Relaxed structures from a DFT study of an O vacancy near the interface of monoclinic HfO2(001) on amorphous SiO2

They can include metastable forms and reference structures, such as a clean host or a free molecule. Learned potentials proposed many of the starting structures, and made any amorphous part.

A periodic cell (Hf50O177Si39, charge +2), relaxed in r2SCAN:
266
Lattice="11.4649 0 0 0.1224 11.5557 0 0 0 26.6217" pbc="T T T"
O 0.527 4.116 0.035
O 10.479 1.875 0.075
O 2.886 8.683 0.08
O 7.937 8.884 0.102
O 3.443 11.354 0.102
O 1.2 6.763 0.224
O 6.101 4.2 0.287
O 2.763 2.329 0.497
O 0.589 9.339 0.503
O 7.449 0.308 0.574
O 9.643 5.326 0.551
Hf 5.684 11.44 0.616
O 5.49 7.05 0.717
Hf 3.579 6.822 0.89
Hf 9.991 9.057 0.949
Hf 0.764 2.278 1.194
Hf 7.718 4.553 1.206
Hf 9.114 0.838 1.36
Hf 4.683 3.228 1.354
Hf 2.395 10.132 1.542
Hf 0.125 5.623 1.567
Hf 6.813 8.059 1.662
O 1.176 0.353 1.77
O 8.281 2.747 1.785
O 3.585 4.963 1.751
O 5.821 9.791 1.879
O 10.629 7.403 2.005
O 5.444 1.497 2.349
O 10.112 10.744 2.382
O 0.894 3.816 2.53
O 7.732 6.22 2.456
O 3.27 8.389 2.57
O 10.793 1.799 2.722
O 8.602 8.721 2.718
O 6.275 4.082 2.81
O 3.81 11 2.826
O 1.624 6.31 2.869
O 8.109 0.605 3.241
O 3.508 2.9 3.206
O 10.31 5.166 3.237
O 1.221 9.778 3.273
O 5.857 7.633 3.475
Hf 0.198 0.05 3.625
Hf 7.125 2.343 3.637
Hf 2.603 4.671 3.681
Hf 9.49 7.018 3.685
Hf 4.816 9.402 3.745
Hf 3.954 1.115 4.002
Hf 10.838 3.404 4.125
Hf 6.302 5.749 4.144
Hf 1.756 7.983 4.117
Hf 8.653 10.364 4.056
O 1.913 0.851 4.407
O 8.831 3.074 4.508
O 4.304 5.436 4.492
O 6.635 10.089 4.457
O 11.213 7.611 4.578
O 5.842 1.383 5.018
O 10.52 10.602 5.031
O 1.278 3.696 5.094
O 8.205 5.976 5.114
O 3.627 8.315 5.179
O 11.121 1.521 5.326
O 6.583 3.865 5.381
O 8.936 8.432 5.38
O 4.368 10.776 5.407
O 2.047 6.138 5.454
O 3.569 2.144 5.877
O 1.35 9.031 5.943
O 8.255 11.4 5.88
O 10.475 4.431 5.962
O 5.942 6.699 6.031
Hf 1.567 1.814 6.252
Hf 8.471 4.092 6.329
Hf 10.838 8.672 6.33
Hf 6.282 11.04 6.274
Hf 3.911 6.432 6.361
Hf 9.881 0.469 6.665
Hf 5.289 2.853 6.657
Hf 7.716 7.367 6.741
Hf 0.739 5.128 6.78
Hf 3.08 9.718 6.756
O 2.119 11.509 7.03
O 6.771 9.201 7.096
O 8.935 2.271 7.151
O 4.379 4.655 7.184
O 11.265 6.919 7.264
O 6.158 1.158 7.63
O 10.829 10.338 7.627
O 1.626 3.434 7.713
O 8.552 5.701 7.774
O 3.975 7.998 7.811
O 0.062 1.358 7.927
O 6.999 3.67 8
O 4.798 10.576 8.05
O 2.397 6.011 8.107
O 9.284 8.238 8.088
O 8.71 0.068 8.486
O 4.207 2.554 8.467
O 1.957 9.367 8.547
O 11.098 4.753 8.624
O 6.584 7.012 8.679
Hf 5.692 8.797 8.813
Hf 1.036 11.196 8.838
Hf 7.866 1.881 8.884
Hf 3.297 4.342 8.986
Hf 10.184 6.545 9.084
Hf 4.628 0.797 9.192
Hf 0.133 2.957 9.349
Hf 9.329 9.889 9.341
Hf 7.074 5.191 9.427
Hf 2.434 7.673 9.504
O 2.69 0.323 9.61
O 9.61 2.43 9.852
O 7.211 9.572 9.901
O 5.104 4.843 9.961
O 0.512 7.118 9.952
O 11.187 10.216 10.137
O 6.464 0.728 10.263
O 2.004 3.3 10.305
O 8.896 5.344 10.418
O 4.409 8.645 10.444
O 0.456 1.049 10.522
O 7.28 3.22 10.534
O 2.96 5.768 10.717
O 9.664 7.851 10.79
O 4.283 1.76 10.997
O 8.982 10.987 11.139
O 11.215 3.889 11.248
O 1.966 8.776 11.258
Hf 2.305 1.25 11.471
Hf 9.187 3.584 11.576
O 6.671 6.151 11.619
Hf 6.126 2.082 11.806
Hf 4.762 5.646 11.835
Hf 11.5 8.12 11.816
Hf 7.223 10.357 11.775
Hf 10.791 11.525 11.812
Hf 1.512 4.583 12.061
Hf 3.628 9.348 12.156
O 3.142 11.192 12.208
Hf 8.423 6.925 12.483
O 5.034 3.759 12.622
O 7.765 8.756 12.611
O 1.451 6.731 12.663
O 11.006 9.797 12.67
O 9.669 1.62 12.807
O 2.513 2.838 12.834
O 7.241 0.611 12.924
O 7.608 3.008 13.028
O 4.015 7.479 13.013
O 5.467 10.45 12.953
O 0.783 0.554 13.071
O 9.331 4.867 13.117
O 10.497 6.966 13.265
O 3.241 5.196 13.398
O 4.743 1.48 13.553
Si 3.939 2.985 13.603
Si 8.283 1.675 13.67
O 0.431 4.619 13.685
Si 2.714 6.703 13.675
Si 10.568 5.453 14.014
O 1.713 9.682 14.167
Si 5.196 11.512 14.191
O 8.109 6.81 14.442
Si 0.927 11.182 14.389
O 4.011 10.805 14.997
O 10.9 10.946 15.006
O 3.796 3.275 15.134
O 2.361 7.301 15.128
O 6.155 0.194 15.347
O 8.22 1.634 15.285
Si 1.667 8.713 15.528
O 9.02 9.066 15.524
O 1.662 0.332 15.579
O 10.405 5.278 15.606
Si 8.286 7.624 15.814
O 0.113 8.575 15.889
Si 10.414 9.724 15.98
Si 6.894 1.329 16.236
Si 3.004 11.046 16.248
O 5.999 2.682 16.404
O 6.82 7.837 16.419
Si 4.595 3.505 16.516
O 4.744 5.103 16.674
O 2.476 9.553 16.656
O 9.117 6.899 17.025
Si 10.306 5.809 17.14
O 3.538 0.314 17.447
O 10.331 10.304 17.462
O 3.579 2.955 17.627
O 0.24 6.501 17.57
O 4.608 7.648 17.623
O 7.197 0.724 17.694
Si 6.104 8.283 17.782
Si 4.261 6.079 17.894
O 6.292 9.877 17.852
O 2.694 5.917 18.163
O 10.047 4.672 18.293
Si 3.131 1.603 18.374
O 1.55 1.546 18.657
Si 7.056 11.017 18.715
Si 1.275 6.319 18.8
Si 10.118 10.53 19.043
O 5.131 5.566 19.154
O 6.701 7.675 19.17
O 8.513 10.6 19.301
O 10.763 0.325 19.465
O 1.417 7.686 19.628
O 4.013 1.582 19.7
Si 10.773 4.341 19.744
Si 0.44 1.399 19.843
O 0.708 5.158 19.767
O 10.81 9.318 19.866
O 6.024 11.3 19.921
O 11.114 2.789 19.969
Si 6.22 6.385 20.021
O 7.485 5.454 20.339
Si 0.783 8.882 20.486
O 1.869 10.096 20.458
Si 4.878 0.697 20.726
O 9.867 4.788 21.01
O 1.251 0.969 21.2
O 5.476 6.776 21.416
O 5.877 1.673 21.522
Si 8.386 4.982 21.596
Si 2.249 11.199 21.602
O 3.861 11.476 21.612
O 5.238 4.163 21.949
O 0.565 8.46 22.04
O 7.769 3.57 22.166
Si 6.265 2.978 22.364
Si 5.044 5.673 22.517
O 8.335 6.153 22.744
O 1.735 10.584 23.034
O 3.55 5.817 23.053
Si 0.752 9.316 23.398
O 5.996 5.817 23.823
O 6.05 2.486 23.903
O 10.784 9.809 23.945
Si 7.387 6.581 24.005
O 10.131 0.712 24.3
O 1.682 4.761 24.343
O 7.12 8.151 24.257
O 11.26 3.001 24.39
Si 3.21 5.203 24.518
O 8.282 10.416 24.471
O 3.515 1.435 24.575
O 1.328 8.384 24.591
O 10.665 5.504 24.756
Si 9.811 10.777 24.773
Si 4.785 2.449 24.878
O 4.098 3.899 24.92
Si 0.319 4.386 25.042
Si 11.088 1.629 25.175
Si 7.276 9.419 25.265
O 8.102 6.019 25.366
O 1.113 1.08 25.672
O 3.472 6.258 25.663
O 5.941 10.209 25.687
Si 9.661 6.223 25.787
Si 2.746 1.112 25.966
O 10.125 7.733 26.011
Si 1.386 8.241 26.187
O 5.193 1.856 26.357
O 9.971 10.795 26.399

A periodic cell (Hf50O177Si39), relaxed in r2SCAN:
266
Lattice="11.4649 0 0 0.1224 11.5557 0 0 0 26.6217" pbc="T T T"
O 10.493 1.839 0.102
O 0.531 4.085 0.052
O 2.879 8.647 0.092
O 7.934 8.843 0.116
O 3.451 11.324 0.098
O 1.171 6.736 0.203
O 6.142 4.168 0.301
O 2.774 2.299 0.509
O 9.642 5.3 0.537
O 0.586 9.313 0.513
O 7.453 0.261 0.613
Hf 5.68 11.41 0.684
O 5.455 7.017 0.761
Hf 3.543 6.784 0.953
Hf 9.993 9.021 0.978
Hf 0.777 2.238 1.224
Hf 7.75 4.499 1.24
Hf 9.121 0.794 1.4
Hf 4.72 3.195 1.386
Hf 0.13 5.588 1.585
Hf 2.406 10.1 1.556
Hf 6.817 7.998 1.684
O 1.191 0.318 1.777
O 8.305 2.695 1.804
O 3.604 4.901 1.751
O 5.848 9.739 1.894
O 10.629 7.36 2.005
O 5.466 1.448 2.36
O 10.127 10.695 2.398
O 0.909 3.777 2.544
O 7.743 6.171 2.466
O 3.288 8.358 2.57
O 10.81 1.752 2.74
O 8.611 8.675 2.727
O 6.291 4.026 2.823
O 1.674 6.278 2.822
O 3.847 10.966 2.801
O 3.54 2.857 3.232
O 10.326 5.123 3.237
O 8.136 0.563 3.279
O 1.24 9.739 3.272
O 5.887 7.589 3.503
Hf 0.211 0.008 3.656
Hf 7.141 2.3 3.687
Hf 2.616 4.624 3.701
Hf 9.491 6.976 3.716
Hf 4.835 9.357 3.762
Hf 3.972 1.062 4.035
Hf 1.77 7.938 4.132
Hf 8.665 10.309 4.097
Hf 10.855 3.359 4.157
Hf 6.317 5.694 4.178
O 1.934 0.79 4.412
O 8.851 3.04 4.508
O 4.318 5.398 4.475
O 6.652 10.04 4.462
O 11.225 7.562 4.568
O 5.863 1.327 5.033
O 10.545 10.557 5.047
O 1.306 3.641 5.101
O 8.22 5.935 5.121
O 3.644 8.255 5.163
O 11.146 1.474 5.339
O 6.599 3.793 5.388
O 2.059 6.083 5.419
O 8.947 8.393 5.38
O 4.382 10.726 5.384
O 3.59 2.054 5.905
O 1.361 8.979 5.923
O 8.276 11.313 5.922
O 10.493 4.384 5.965
O 5.953 6.596 6.06
Hf 1.588 1.739 6.289
Hf 10.847 8.621 6.348
Hf 6.289 10.953 6.316
Hf 8.476 4.06 6.354
Hf 3.922 6.361 6.383
Hf 9.902 0.421 6.709
Hf 5.316 2.757 6.71
Hf 0.77 5.064 6.791
Hf 7.694 7.353 6.8
Hf 3.103 9.649 6.757
O 2.14 11.448 7.044
O 8.964 2.238 7.139
O 4.363 4.539 7.14
O 6.716 9.13 7.108
O 11.311 6.859 7.241
O 10.871 10.28 7.646
O 6.2 1.052 7.657
O 1.646 3.352 7.711
O 8.573 5.651 7.777
O 3.991 7.952 7.772
O 0.092 1.289 7.949
O 7.011 3.625 7.999
O 2.434 5.912 8.046
O 9.344 8.195 8.042
O 4.78 10.504 8.012
O 8.808 0.075 8.513
O 4.271 2.442 8.53
O 1.983 9.294 8.504
O 11.147 4.706 8.628
O 6.674 7.033 8.702
Hf 7.902 1.865 8.908
Hf 1.079 11.114 8.877
Hf 3.314 4.216 8.981
Hf 5.656 8.802 8.987
Hf 10.223 6.515 9.077
Hf 4.687 0.624 9.28
Hf 0.155 2.892 9.374
Hf 7.097 5.202 9.441
Hf 9.372 9.836 9.362
Hf 2.482 7.56 9.456
O 2.702 0.256 9.656
O 7.358 9.561 9.735
O 9.629 2.43 9.872
O 5.092 4.889 9.865
O 0.524 7.091 9.928
O 11.259 10.115 10.203
O 6.561 0.803 10.261
O 2.017 3.178 10.3
O 8.96 5.373 10.415
O 4.429 7.757 10.387
O 0.457 0.985 10.543
O 7.323 3.271 10.538
O 2.836 5.604 10.649
O 9.686 7.916 10.731
O 4.307 1.652 11.06
O 2.131 8.825 11.101
O 8.972 10.964 11.122
O 11.248 3.858 11.266
Hf 2.313 1.19 11.528
O 6.715 6.103 11.533
Hf 9.211 3.616 11.598
Hf 7.059 10.435 11.617
Hf 4.715 5.893 11.654
Hf 0.129 8.251 11.711
Hf 6.126 2.176 11.8
Hf 10.75 11.527 11.832
Hf 3.929 9.428 11.856
Hf 1.551 4.585 12.034
O 3.06 11.106 12.278
Hf 8.425 7.014 12.379
O 7.543 8.744 12.39
O 5.01 3.847 12.507
O 1.472 6.879 12.581
O 10.999 9.829 12.713
O 9.643 1.64 12.808
O 2.531 2.881 12.841
O 7.204 0.658 12.887
O 4.04 7.678 12.985
O 5.447 10.499 13.049
O 0.725 0.648 13.132
O 7.609 3.061 13.051
O 9.359 4.921 13.105
O 10.495 7.058 13.165
O 3.284 5.377 13.29
Si 3.983 3.088 13.546
O 4.761 1.575 13.597
Si 2.731 6.882 13.591
Si 8.249 1.693 13.652
O 0.484 4.772 13.665
Si 10.595 5.576 13.946
Si 5.025 0.03 14.226
O 1.603 9.828 14.262
O 8.102 6.922 14.367
Si 0.847 11.295 14.461
O 10.8 11.046 15.048
O 3.855 3.476 15.064
O 2.32 7.415 15.068
O 3.929 10.992 15.063
O 8.197 1.662 15.276
O 6.131 0.227 15.377
O 10.419 5.395 15.549
Si 1.606 8.8 15.529
O 8.951 9.143 15.539
O 1.545 0.425 15.703
Si 8.241 7.68 15.764
O 11.515 8.642 15.925
Si 10.352 9.79 15.988
Si 6.879 1.369 16.229
Si 2.913 11.117 16.3
O 5.984 2.723 16.418
O 6.776 7.85 16.404
Si 4.593 3.572 16.484
O 4.773 5.153 16.747
O 2.426 9.603 16.691
O 9.061 6.94 16.985
Si 10.275 5.88 17.082
O 3.451 0.325 17.548
O 3.531 2.979 17.537
O 10.252 10.342 17.489
O 0.183 6.587 17.572
O 4.579 7.703 17.645
O 7.194 0.774 17.697
Si 6.089 8.312 17.774
Si 4.217 6.139 17.913
O 6.313 9.901 17.857
O 2.64 5.977 18.127
O 10.025 4.72 18.232
Si 3.091 1.681 18.373
O 1.513 1.669 18.69
Si 7.031 11.072 18.711
Si 1.229 6.38 18.778
Si 10.073 10.584 19.062
O 5.011 5.645 19.232
O 6.665 7.696 19.175
O 8.473 10.674 19.358
O 10.738 0.375 19.466
O 1.381 7.735 19.628
O 3.988 1.719 19.699
Si 10.727 4.398 19.693
O 0.668 5.204 19.735
Si 0.393 1.468 19.849
O 10.768 9.374 19.896
O 5.954 11.368 19.878
O 11.042 2.846 19.967
Si 6.16 6.43 20.045
O 7.407 5.462 20.327
Si 0.75 8.929 20.488
O 1.827 10.152 20.454
Si 4.833 0.78 20.695
O 9.814 4.86 20.951
O 1.193 1.023 21.212
O 5.859 1.711 21.512
O 5.469 6.819 21.471
O 3.689 -0.001 21.575
Si 8.343 5.018 21.568
Si 2.204 11.256 21.596
O 5.224 4.191 21.974
O 0.564 8.489 22.041
O 7.756 3.599 22.158
Si 6.254 3.003 22.374
Si 5.034 5.697 22.555
O 8.305 6.192 22.71
O 1.714 10.62 23.029
O 3.543 5.83 23.099
Si 0.749 9.336 23.407
O 6 5.82 23.849
O 6.058 2.481 23.904
O 10.773 9.806 23.948
Si 7.388 6.598 24.003
O 10.125 0.696 24.328
O 7.104 8.16 24.265
O 11.246 2.978 24.414
O 1.699 4.697 24.358
O 8.276 10.405 24.497
O 3.529 1.427 24.588
Si 3.214 5.182 24.557
O 1.337 8.405 24.592
O 10.694 5.492 24.759
Si 9.804 10.76 24.801
Si 4.803 2.433 24.901
O 4.128 3.889 24.929
Si 0.327 4.358 25.064
Si 11.093 1.605 25.204
O 8.13 6.018 25.33
Si 7.267 9.411 25.3
O 1.125 1.054 25.667
O 3.453 6.229 25.707
O 5.936 10.199 25.718
Si 9.678 6.212 25.785
Si 2.757 1.089 25.978
O 10.132 7.723 26.004
Si 1.38 8.22 26.192
O 5.214 1.833 26.371
O 9.973 10.764 26.419

A periodic cell (Hf50O177Si39, charge -1, net moment 1 μB), relaxed in r2SCAN:
266
Lattice="11.4649 0 0 0.1224 11.5557 0 0 0 26.6217" pbc="T T T"
O 10.492 1.844 0.104
O 0.526 4.093 0.057
O 2.872 8.656 0.09
O 7.931 8.846 0.116
O 3.45 11.334 0.09
O 1.163 6.742 0.203
O 6.151 4.181 0.303
O 2.769 2.31 0.506
O 9.637 5.31 0.532
O 0.579 9.322 0.515
O 7.448 0.267 0.613
Hf 5.674 11.419 0.704
O 5.447 7.034 0.755
Hf 3.539 6.796 0.965
Hf 9.987 9.028 0.988
Hf 0.774 2.247 1.232
Hf 7.754 4.505 1.254
Hf 9.115 0.8 1.408
Hf 4.727 3.208 1.395
Hf 0.126 5.597 1.597
Hf 2.404 10.11 1.557
O 3.61 4.912 1.748
Hf 6.814 7.999 1.692
O 1.188 0.327 1.769
O 8.308 2.7 1.805
O 5.858 9.746 1.896
O 10.623 7.367 2.004
O 5.468 1.454 2.356
O 10.124 10.701 2.393
O 0.908 3.785 2.547
O 7.741 6.179 2.47
O 3.288 8.367 2.566
O 10.808 1.759 2.739
O 8.608 8.681 2.729
O 6.291 4.03 2.827
O 1.679 6.286 2.817
O 3.856 10.978 2.78
O 3.546 2.87 3.229
O 10.322 5.132 3.236
O 8.133 0.57 3.28
O 1.243 9.751 3.268
O 5.879 7.594 3.5
Hf 0.21 0.019 3.661
Hf 7.144 2.31 3.702
Hf 2.619 4.635 3.711
Hf 9.485 6.987 3.733
Hf 4.834 9.368 3.765
Hf 3.973 1.07 4.038
Hf 1.77 7.948 4.139
Hf 8.661 10.315 4.109
Hf 10.856 3.369 4.169
Hf 6.316 5.703 4.196
O 1.934 0.807 4.397
O 8.853 3.051 4.509
O 4.319 5.403 4.479
O 6.65 10.038 4.466
O 11.224 7.569 4.564
O 5.862 1.341 5.028
O 10.545 10.573 5.038
O 1.312 3.655 5.101
O 8.22 5.947 5.126
O 3.645 8.267 5.16
O 11.149 1.488 5.332
O 6.604 3.804 5.39
O 2.061 6.097 5.415
O 8.949 8.406 5.384
O 4.376 10.744 5.361
O 3.591 2.062 5.899
O 1.358 8.988 5.91
O 8.274 11.324 5.918
O 10.499 4.392 5.966
O 5.95 6.611 6.061
Hf 1.589 1.75 6.293
Hf 6.282 10.956 6.328
Hf 8.477 4.076 6.369
Hf 3.919 6.373 6.402
Hf 10.847 8.626 6.357
Hf 9.897 0.436 6.71
Hf 5.317 2.765 6.722
Hf 0.78 5.075 6.805
Hf 7.676 7.376 6.838
Hf 3.103 9.663 6.761
O 2.127 11.457 7.02
O 8.962 2.251 7.136
O 4.372 4.549 7.141
O 6.723 9.151 7.128
O 11.315 6.863 7.235
O 10.86 10.293 7.633
O 6.209 1.063 7.651
O 1.651 3.355 7.71
O 8.576 5.659 7.783
O 3.991 7.973 7.768
O 0.085 1.301 7.939
O 7.013 3.633 8
O 2.448 5.919 8.043
O 9.356 8.198 8.044
O 4.783 10.536 7.962
O 8.809 0.086 8.507
O 4.272 2.442 8.525
O 1.955 9.313 8.475
O 11.153 4.707 8.626
O 6.664 7.037 8.709
Hf 7.894 1.871 8.912
Hf 1.071 11.118 8.867
Hf 3.322 4.223 8.992
Hf 10.239 6.521 9.087
Hf 5.613 8.837 9.053
Hf 4.679 0.611 9.28
Hf 0.158 2.892 9.376
Hf 9.364 9.848 9.362
Hf 7.097 5.218 9.454
Hf 2.531 7.608 9.472
O 2.676 0.31 9.617
O 7.374 9.553 9.737
O 9.632 2.435 9.865
O 5.106 4.856 9.869
O 0.538 7.091 9.918
O 11.263 10.112 10.196
O 6.56 0.801 10.252
O 2.017 3.171 10.299
O 8.974 5.367 10.42
O 4.469 7.611 10.393
O 0.443 0.986 10.544
O 7.332 3.264 10.54
O 2.835 5.576 10.653
O 9.695 7.899 10.733
O 4.308 1.648 11.058
O 2.12 8.801 11.109
O 8.977 10.967 11.113
O 11.253 3.857 11.267
Hf 2.311 1.19 11.517
O 6.737 6.094 11.536
Hf 9.216 3.61 11.594
Hf 4.723 5.9 11.649
Hf 7.06 10.387 11.633
Hf 0.146 8.234 11.701
Hf 6.129 2.161 11.794
Hf 3.963 9.447 11.776
Hf 10.752 11.51 11.826
Hf 1.562 4.577 12.034
O 3.074 11.115 12.252
Hf 8.447 6.996 12.382
O 5.025 3.828 12.512
O 7.646 8.754 12.458
O 1.474 6.858 12.585
O 11.017 9.814 12.71
O 9.65 1.627 12.809
O 2.536 2.871 12.842
O 7.205 0.645 12.888
O 4.051 7.669 12.949
O 7.615 3.05 13.049
O 5.449 10.493 13.047
O 0.725 0.644 13.136
O 9.373 4.9 13.115
O 10.505 7.041 13.178
O 3.293 5.367 13.294
Si 3.991 3.08 13.538
O 4.767 1.567 13.601
Si 8.252 1.679 13.641
Si 2.753 6.882 13.57
O 0.497 4.75 13.679
Si 10.611 5.557 13.947
Si 5.025 0.021 14.216
O 1.613 9.831 14.263
O 8.099 6.874 14.38
Si 0.844 11.288 14.457
O 3.859 3.465 15.062
O 2.348 7.415 15.055
O 3.924 11.007 15.067
O 10.799 11.024 15.05
O 8.199 1.65 15.271
O 6.127 0.213 15.38
Si 1.624 8.792 15.516
O 8.963 9.105 15.541
O 10.432 5.38 15.557
O 1.529 0.417 15.714
Si 8.24 7.648 15.761
O 11.534 8.62 15.919
Si 10.363 9.759 15.978
Si 6.881 1.357 16.216
Si 2.905 11.113 16.296
O 5.99 2.714 16.422
O 6.777 7.846 16.405
Si 4.599 3.562 16.475
O 4.777 5.144 16.75
O 2.433 9.595 16.689
O 9.044 6.907 16.996
Si 10.268 5.861 17.084
O 3.537 2.975 17.535
O 10.256 10.303 17.486
O 3.433 0.316 17.558
O 0.163 6.582 17.594
O 4.576 7.695 17.644
O 7.2 0.765 17.691
Si 6.086 8.306 17.77
Si 4.211 6.131 17.907
O 6.308 9.894 17.865
O 2.632 5.973 18.119
O 10.026 4.694 18.234
Si 3.088 1.68 18.37
O 1.511 1.693 18.694
Si 7.036 11.069 18.705
Si 1.223 6.365 18.783
Si 10.078 10.568 19.051
O 4.995 5.642 19.235
O 6.659 7.689 19.175
O 10.748 0.363 19.442
O 8.478 10.668 19.353
O 1.377 7.712 19.647
O 3.984 1.716 19.698
Si 10.723 4.382 19.695
O 0.672 5.178 19.735
Si 0.391 1.461 19.845
O 10.771 9.369 19.903
O 5.965 11.375 19.878
O 11.025 2.83 19.988
Si 6.149 6.425 20.043
O 7.395 5.454 20.323
Si 0.75 8.917 20.494
O 1.834 10.134 20.455
Si 4.835 0.78 20.691
O 9.808 4.862 20.947
O 1.192 1.007 21.203
O 5.852 1.717 21.515
O 5.461 6.82 21.469
Si 8.336 5.022 21.564
Si 2.207 11.245 21.592
O 3.815 11.547 21.569
O 5.218 4.195 21.979
O 0.561 8.485 22.049
O 7.75 3.605 22.159
Si 6.248 3.008 22.379
Si 5.029 5.702 22.56
O 8.297 6.206 22.695
O 1.719 10.615 23.026
O 3.539 5.839 23.104
Si 0.745 9.339 23.412
O 6.002 5.83 23.847
O 6.058 2.486 23.907
O 10.769 9.82 23.938
Si 7.388 6.614 23.998
O 10.12 0.705 24.329
O 7.097 8.174 24.262
O 11.236 2.989 24.418
O 1.701 4.69 24.362
O 8.272 10.411 24.497
O 3.528 1.443 24.588
Si 3.211 5.191 24.566
O 1.329 8.411 24.596
O 10.7 5.505 24.758
Si 9.8 10.768 24.803
Si 4.804 2.444 24.909
O 4.138 3.905 24.926
Si 0.325 4.365 25.071
Si 11.089 1.612 25.207
O 8.139 6.031 25.314
Si 7.262 9.422 25.307
O 1.123 1.06 25.654
O 3.444 6.24 25.711
O 5.932 10.211 25.723
Si 9.682 6.225 25.784
Si 2.753 1.1 25.978
O 10.132 7.737 26
Si 1.372 8.226 26.199
O 5.214 1.847 26.375
O 9.971 10.769 26.417
